Relaxed structures from a DFT study of these cases:
- perovskite SrTiO3 with 1 Sr vacancy and 1 O vacancy in 4 formula units; lowest arrangement found, stress-free
- rutile TiO2; stress-free

They can include metastable forms, forms that only their symmetry keeps from distorting, and reference structures, such as a clean host or a free molecule. Many lattices were held, and may come from another functional. Learned potentials proposed many of the starting structures, and made any amorphous part.

A crystal, started in the perovskite structure (11 O, 3 Sr and 4 Ti atoms), relaxed in PBEsol with the lattice free:
18
Lattice="3.7937 3.9528 -0.0048 3.7943 -3.9533 -0.0164 0.0211 -0.0116 -7.8719" pbc="T T T"
Sr 0.124 -0.013 -7.807
Sr 3.864 -0.012 -7.541
O 3.908 -2.04 -6.063
O 5.869 -0.057 -6.042
O 3.917 1.954 -6.049
O 1.932 -0.035 -5.926
Ti 2.011 -1.911 -5.746
Ti 2.014 1.987 -5.742
Sr 0.095 0.017 -4.08
O 2.027 -1.924 -3.935
O 2.021 1.904 -3.933
O 3.881 -2.473 -2.085
O 3.879 2.473 -2.085
Ti 5.58 -1.772 -2.011
Ti 5.575 1.767 -2.007
O 5.22 -0.003 -1.799
O 2.043 -1.713 -0.261
O 2.048 1.702 -0.255

A crystal, started in the perovskite structure (11 O, 3 Sr and 4 Ti atoms), relaxed in r2SCAN+rVV10 with the lattice free:
18
Lattice="3.7948 3.9491 -0.0064 3.7951 -3.9494 -0.0161 0.0225 -0.0096 -7.9032" pbc="T T T"
Sr 0.114 -0.011 -7.834
Sr 3.873 -0.009 -7.588
O 3.91 -2.033 -6.079
O 5.866 -0.049 -6.052
O 3.917 1.961 -6.068
O 1.937 -0.03 -5.96
Ti 2.013 -1.913 -5.761
Ti 2.015 1.977 -5.757
Sr 0.091 0.012 -4.093
O 2.029 -1.905 -3.949
O 2.025 1.891 -3.947
O 3.884 -2.468 -2.091
O 3.882 2.467 -2.089
Ti 5.587 -1.774 -2.024
Ti 5.584 1.77 -2.02
O 5.226 -0.003 -1.836
O 2.04 -1.732 -0.261
O 2.043 1.721 -0.257

A crystal, started in the perovskite structure (Sr3Ti4O11), relaxed in LDA with the lattice free:
{"group": "Cm", "cell": {"a": 7.541, "b": 7.809, "c": 7.752, "beta": 90.32}, "sites": [["O", "2a", 0.189, 0.5, 0.772], ["O", "2a", 0.2519, 0, 0.2466], ["O", "2a", 0.2706, 0.5, 0.234], ["O", "4b", 0.0094, 0.188, 0.7383], ["O", "4b", 0.013, 0.2473, 0.2319], ["O", "4b", 0.2652, 0.2399, 0.5014], ["O", "4b", 0.2683, 0.2175, 0.9726], ["Sr", "2a", 0.0067, 0.5, 0.0415], ["Sr", "2a", 0.0108, 0, 0.481], ["Sr", "2a", 0.0122, 0, 0.0085], ["Ti", "4b", 0.2358, 0.2753, 0.7464], ["Ti", "4b", 0.2629, 0.2464, 0.2675]]}
